Relaxed surfaces of Ti4MoNi3 (Cmcm)

Miller indices refer to the conventional cell with roughly a = 22.8 Å, b = 6.2 Å, c = 6.2 Å. A slab's termination, or an adsorbate's site, needn't be the most stable one. Unless it was free, the lattice is the bulk crystal's, which may come from another functional.

A (100) slab (4 Mo, 12 Ni and 16 Ti atoms, net moment 1.1 μB), relaxed in PBEsol with the first 12 atoms held:
32
Lattice="6.1719 0 0 0 6.2311 0 0 0 24.6115" pbc="T T F"
Ti 0.023 1.558 11.338
Ti 6.149 4.673 11.338
Ti 2.922 1.558 11.454
Ti 3.25 4.673 11.454
Ni 4.611 0.178 12.729
Ni 4.611 2.938 12.729
Ni 1.561 3.294 12.729
Ni 1.561 6.053 12.729
Ti 0.061 1.558 14.177
Ti 6.111 4.673 14.177
Ti 3.067 1.558 14.281
Ti 3.105 4.673 14.281
Ni 4.8 0.071 7.451
Ni 4.8 3.045 7.451
Ni 1.372 3.186 7.451
Ni 1.372 6.16 7.451
Ti 3.03 1.558 8.471
Ti 3.142 4.673 8.471
Ti 0.045 1.558 8.725
Ti 6.127 4.673 8.725
Ni 4.413 0.208 10.049
Ni 4.413 2.907 10.049
Ni 1.759 3.324 10.049
Ni 1.759 6.023 10.049
Mo 4.632 0.009 15.762
Mo 1.54 3.124 15.762
Mo 4.632 3.107 15.762
Mo 1.54 6.222 15.762
Ti 0.013 1.558 17.149
Ti 6.159 4.673 17.149
Ti 3.089 1.558 17.182
Ti 3.083 4.673 17.182

A (401) slab (12 Mo, 36 Ni and 48 Ti atoms, net moment 2.3 μB), relaxed in PBEsol with the first 32 atoms held:
96
Lattice="6.1719 0 0 -3.086 16.8625 0 0 0 25.6557" pbc="T T F"
Ni 1.561 7.267 11.548
Ni -1.714 11.352 11.632
Ti -0.061 5.271 11.688
Ti 0.023 9.487 11.688
Ti -0.019 0.961 11.793
Mo 1.543 3.081 11.778
Mo 4.629 3.081 11.778
Ti 3.105 5.202 11.764
Ni 4.611 7.53 11.787
Ti 2.922 9.408 11.775
Ti 3.25 13.617 11.782
Ni 1.561 15.496 11.77
Ti 3.147 0.891 11.869
Ni 1.714 11.673 11.925
Ti -0.023 13.538 11.869
Ni -1.561 15.759 12.009
Ni -1.561 9.569 13.646
Ni 1.714 13.655 13.731
Ti 0.061 7.574 13.787
Ti -0.023 11.789 13.787
Ni 1.525 0.936 13.868
Ti 0.019 3.263 13.891
Mo 1.543 5.384 13.877
Mo 4.629 5.384 13.877
Ti 3.067 7.505 13.863
Ni 1.561 9.832 13.886
Ti 3.25 11.711 13.873
Ti 2.922 15.919 13.881
Ti 3.025 3.194 13.968
Ni -1.714 13.976 14.024
Ti 0.023 15.841 13.967
Ni 4.647 1.199 14.108
Ti 0.04 5.143 7.487
Ti 3.107 5.074 7.523
Ti 3.142 9.269 7.515
Mo -1.527 15.437 7.49
Mo 1.557 15.433 7.503
Ti 0.01 0.743 7.566
Ti 3.091 0.743 7.581
Ti 0.03 9.245 7.615
Ti 0.055 13.356 7.574
Ti 3.116 13.41 7.605
Ni 4.651 3.052 7.748
Ni 1.561 3.074 7.758
Ni 1.625 7.157 7.832
Ni 4.628 7.18 7.813
Ni 1.517 11.247 7.858
Ni -1.482 11.255 7.921
Ni 4.75 5.073 9.439
Ni 1.453 5.156 9.544
Ni 1.761 9.155 9.502
Ti 0.022 2.98 9.618
Ni -1.384 13.33 9.593
Mo 1.554 0.772 9.672
Mo 4.632 0.756 9.655
Ti 3.099 2.997 9.656
Ti 3.156 7.138 9.682
Ti 0.007 7.297 9.657
Ni 4.403 9.305 9.703
Ti 3.036 11.418 9.684
Ni 1.44 13.459 9.736
Ti 3.113 15.515 9.703
Ti 0.043 11.302 9.791
Ti -0.04 15.506 9.763
Ti -0.04 9.822 15.893
Ni 1.44 11.869 15.92
Ti 0.043 14.025 15.865
Ti 3.093 1.168 15.999
Ti 0.07 1.327 15.973
Ti 0.013 5.468 16
Ti 3.108 5.485 16.038
Mo 1.546 7.71 16.001
Mo 4.64 7.694 15.984
Ti 3.113 9.813 15.953
Ti 3.036 13.91 15.972
Ni -1.769 16.023 15.953
Ni 4.539 3.309 16.112
Ni -1.384 11.997 16.063
Ni 1.664 3.393 16.217
Ni 1.761 16.173 16.153
Ni -1.482 14.073 17.735
Ni 1.542 1.285 17.843
Ni 4.711 1.309 17.824
Ni 1.517 14.081 17.797
Ni 1.565 5.413 17.908
Ni 4.647 5.391 17.897
Ti 0.03 16.083 18.041
Ti 0.021 3.391 18.133
Ti 0.005 7.723 18.075
Ti 3.096 7.723 18.09
Ti 3.116 11.918 18.051
Ti 0.055 11.971 18.082
Ti 3.142 16.059 18.14
Ti 3.126 3.322 18.169
Mo -1.527 9.891 18.166
Mo 1.557 9.895 18.153

A (310) slab (12 Mo, 36 Ni and 48 Ti atoms, net moment 1.7 μB), relaxed in PBEsol with the first 38 atoms held:
96
Lattice="6.2311 0 0 0 14.6542 0 0 0 28.7806" pbc="T T F"
Ni 3.294 10.641 11.645
Ni 6.053 10.641 11.645
Ti 1.558 8.487 11.833
Ti 4.673 8.463 11.862
Mo 0 6.385 12.134
Mo 3.116 6.385 12.134
Ti 1.558 4.307 12.407
Ti 4.673 4.282 12.436
Ni 0.178 2.129 12.624
Ni 2.938 2.129 12.624
Ti 4.673 0.079 12.936
Ti 1.558 0.049 12.973
Ti 1.558 10.769 13.506
Ni 3.333 12.629 13.463
Ni 6.014 12.629 13.463
Ti 4.673 10.562 13.76
Ni 0.178 8.714 14.01
Ni 2.938 8.714 14.01
Ti 4.673 6.644 14.257
Ti 1.558 6.567 14.352
Mo 0 4.435 14.526
Mo 3.116 4.435 14.526
Ti 4.673 2.304 14.701
Ti 1.558 2.226 14.796
Ni 3.294 0.157 15.043
Ni 6.053 0.157 15.043
Ti 1.558 12.962 15.293
Ti 4.673 12.755 15.547
Ni 0.217 10.896 15.59
Ni 2.898 10.896 15.59
Ti 1.558 8.792 16.117
Ti 4.673 8.821 16.08
Ni 3.294 6.742 16.429
Ni 6.053 6.742 16.429
Ti 1.558 4.588 16.617
Ti 4.673 4.564 16.646
Mo 0 2.486 16.919
Mo 3.116 2.486 16.919
Mo 0.352 10.541 7.587
Mo 2.763 10.541 7.587
Ti 1.558 8.094 7.712
Ti 4.673 8.218 7.703
Ti 4.673 3.817 8.143
Ni 0.048 5.848 8.147
Ni 3.068 5.848 8.147
Ti 1.558 3.791 8.18
Ti 1.558 14.582 8.612
Ni 3.231 1.869 8.772
Ni 6.116 1.869 8.772
Ti 4.673 14.357 8.843
Ni 0.184 12.61 9.212
Ni 2.932 12.61 9.212
Ti 4.673 10.61 9.429
Mo 3.139 8.374 9.68
Mo 6.208 8.374 9.68
Ti 1.558 10.462 9.801
Ti 1.558 6.086 10.021
Ti 4.673 6.186 9.966
Ni 3.313 4.065 10.185
Ni 6.034 4.065 10.185
Ti 1.558 2.169 10.553
Ni 0.224 0.108 10.68
Ni 2.891 0.108 10.68
Ti 4.673 1.962 10.711
Ti 4.673 12.748 11.256
Ti 1.558 12.739 11.354
Ti 1.558 0.366 17.231
Ti 4.673 0.352 17.261
Ni 0.202 12.882 17.589
Ni 2.913 12.882 17.589
Ti 4.673 10.916 17.694
Ti 1.558 10.834 17.762
Ti 1.558 6.937 18.31
Ni 3.35 8.773 18.264
Ni 5.997 8.773 18.264
Ti 4.673 6.73 18.476
Ni 0.191 4.863 18.839
Ni 2.924 4.863 18.839
Ti 1.558 2.758 19.007
Ti 4.673 2.839 18.982
Mo 0.007 0.56 19.432
Mo 3.109 0.56 19.432
Ni 3.193 10.999 19.597
Ni 6.154 10.999 19.597
Ti 4.673 13.066 19.628
Ti 1.558 12.999 19.746
Ni 0.087 7.077 20.24
Ni 3.029 7.077 20.24
Ti 1.558 9.161 20.166
Ti 4.673 9.082 20.316
Ni 3.129 3.142 20.868
Ni 6.217 3.142 20.868
Ti 1.558 5.145 20.885
Ti 4.673 5.142 20.868
Ti 1.558 1.116 21.316
Ti 4.673 1.138 21.298

A (510) slab (12 Mo, 36 Ni and 48 Ti atoms, net moment 1 μB), relaxed in PBEsol with the first 37 atoms held:
96
Lattice="6.2311 0 0 0 19.1603 0 0 0 25.4728" pbc="T T F"
Ti 4.673 7.441 10.779
Ni 3.294 9.558 10.805
Ni 6.053 9.558 10.805
Ti 4.673 11.722 11.009
Ti 1.558 11.624 11.082
Mo 0 13.83 11.372
Mo 3.116 13.83 11.372
Ti 1.558 15.937 11.736
Ti 4.673 16.036 11.663
Ni 0.178 18.102 11.94
Ni 2.938 18.102 11.94
Ti 1.558 1.058 11.966
Ti 4.673 0.794 12.16
Ni 3.333 2.869 12.389
Ni 6.014 2.869 12.389
Ti 1.558 5 12.432
Ti 4.673 5.038 12.404
Ni 0.178 7.101 12.613
Ni 2.938 7.101 12.613
Ti 1.558 9.264 12.947
Ti 4.673 9.234 12.969
Mo 0 11.345 13.202
Mo 3.116 11.345 13.202
Ti 1.558 13.456 13.435
Ti 4.673 13.425 13.457
Ni 3.294 15.588 13.791
Ni 6.053 15.588 13.791
Ni 0.217 0.66 14.015
Ni 2.898 0.66 14.015
Ti 1.558 17.651 14
Ti 4.673 17.689 13.972
Ti 1.558 2.735 14.244
Ti 4.673 2.471 14.438
Ni 3.294 4.587 14.464
Ni 6.053 4.587 14.464
Ti 1.558 6.653 14.741
Ti 4.673 6.752 14.668
Ti 1.558 16.78 7.513
Ti 4.673 16.81 7.497
Mo 3.117 18.823 7.674
Mo 6.229 18.823 7.674
Ti 4.673 1.769 7.944
Ti 1.558 1.667 8.14
Ti 1.558 5.787 8.288
Ti 4.673 5.706 8.45
Ni 0.07 3.743 8.51
Ni 3.045 3.743 8.51
Ti 1.558 9.797 8.74
Ti 4.673 9.807 8.733
Ni 3.204 7.772 8.862
Ni 6.143 7.772 8.862
Ni 0.056 11.781 9.183
Ni 3.059 11.781 9.183
Ti 1.558 14.056 9.283
Ti 4.673 14.106 9.258
Mo 0.007 16.327 9.507
Mo 3.108 16.327 9.507
Ti 1.558 18.442 9.831
Ti 4.673 18.413 9.862
Ni 3.335 1.404 10.029
Ni 6.011 1.404 10.029
Ti 4.673 3.466 10.316
Ni 0.225 5.613 10.327
Ni 2.89 5.613 10.327
Ti 1.558 3.399 10.387
Ti 1.558 7.642 10.638
Mo 0.007 8.808 15.053
Mo 3.109 8.808 15.053
Ti 1.558 10.987 15.341
Ti 4.673 11.06 15.316
Ti 1.558 15.244 15.638
Ni 0.178 13.097 15.665
Ni 2.938 13.097 15.665
Ti 4.673 15.067 15.764
Ni 3.366 17.138 16.027
Ni 5.98 17.138 16.027
Ti 4.673 0.231 16.223
Ti 1.558 0.253 16.169
Ni 0.123 2.292 16.16
Ni 2.992 2.292 16.16
Ti 4.673 4.344 16.637
Ti 1.558 4.417 16.574
Mo 3.129 6.38 16.912
Mo 6.218 6.38 16.912
Ti 1.558 8.54 17.105
Ti 4.673 8.547 17.101
Ni 3.153 10.874 17.197
Ni 6.194 10.874 17.197
Ni 0.077 14.925 17.533
Ni 3.039 14.925 17.533
Ti 4.673 12.862 17.635
Ti 1.558 12.855 17.682
Ti 1.558 16.998 17.835
Ni 3.136 18.875 17.974
Ni 6.21 18.875 17.974
Ti 4.673 16.903 18.071

A (111) slab (12 Mo, 36 Ni and 48 Ti atoms, net moment 0.2 μB), relaxed in PBEsol with the first 32 atoms held:
96
Lattice="8.7704 0 0 2.1717 11.5691 0 0 0 27.1986" pbc="T T F"
Ti 1.147 2.185 11.665
Ti 5.562 2.292 11.656
Mo 3.383 3.707 11.915
Mo 7.768 3.707 11.915
Ti 1.204 5.122 12.174
Ti 5.619 5.229 12.165
Ni 3.497 6.617 12.617
Ni 7.907 6.622 12.592
Ti 10.076 7.917 12.609
Ti 5.592 8.012 12.729
Ni 8.043 9.278 13.022
Ti 10.076 10.695 13.145
Ti 5.592 10.562 13.221
Ni 3.417 9.232 13.261
Ni 1.325 0.33 13.636
Ni 5.735 0.334 13.612
Ti 3.447 1.786 13.733
Ti 7.802 1.881 13.782
Mo 1.211 3.292 14.068
Mo 5.596 3.292 14.068
Ti 3.39 4.702 14.354
Ti 7.746 4.797 14.403
Ni 5.458 6.249 14.524
Ni 9.868 6.253 14.499
Ti 7.773 7.591 14.914
Ni 9.948 8.92 14.875
Ti 3.289 7.457 14.99
Ni 5.322 8.874 15.113
Ti 7.773 10.14 15.406
Ti 3.289 10.235 15.526
Ni 5.458 11.531 15.543
Ni 9.868 11.535 15.518
Ti 1.182 2.987 7.555
Ti 5.54 2.993 7.559
Mo 7.743 4.502 7.648
Mo 3.346 4.53 7.658
Ti 1.156 5.921 7.859
Ti 5.548 5.913 7.865
Ti 5.534 8.753 8.338
Ni 3.338 7.429 8.392
Ni 7.729 7.42 8.395
Ti 9.901 8.761 8.402
Ti 5.533 11.538 8.817
Ni 3.346 10.093 8.912
Ti 9.895 11.5 8.864
Ni 7.707 10.09 8.954
Ni 1.17 1.174 9.376
Ni 5.551 1.197 9.388
Ti 3.363 2.7 9.507
Ti 7.747 2.676 9.479
Mo 1.167 4.112 9.754
Mo 5.551 4.148 9.754
Ti 3.337 5.599 10.031
Ti 7.75 5.562 10.012
Ni 5.5 7.109 10.125
Ni 9.878 7.103 10.143
Ni 5.521 9.771 10.522
Ti 7.672 8.318 10.644
Ti 3.374 8.359 10.628
Ni 9.79 9.743 10.649
Ti 3.361 11.005 11.149
Ni 3.311 0.768 11.16
Ni 7.672 0.763 11.171
Ti 7.668 11.055 11.188
Ti 5.567 1.358 15.973
Ti 1.202 1.453 15.96
Mo 3.415 2.863 16.249
Mo 7.792 2.88 16.254
Ti 1.248 4.329 16.501
Ti 5.608 4.267 16.501
Ti 5.678 7.062 16.943
Ni 7.849 5.749 16.979
Ni 3.483 5.758 16.956
Ti 9.982 7.092 16.981
Ni 3.557 8.375 17.47
Ti 5.679 9.818 17.462
Ti 9.96 9.768 17.471
Ni 7.825 8.338 17.596
Ti 3.4 1.008 17.983
Ti 7.845 0.969 17.955
Ni 3.442 11.085 17.961
Ni 7.829 11.086 17.997
Mo 5.621 2.308 18.386
Mo 1.235 2.384 18.395
Ti 3.436 3.803 18.667
Ti 7.792 3.784 18.65
Ni 1.241 5.382 18.694
Ni 5.624 5.373 18.68
Ti 3.452 6.643 19.19
Ti 7.815 6.609 19.249
Ni 10.004 8.044 19.201
Ni 5.639 8.055 19.165
Ni 10.015 10.629 19.55
Ti 3.438 9.45 19.644
Ni 5.618 10.658 19.555
Ti 7.799 9.476 19.704
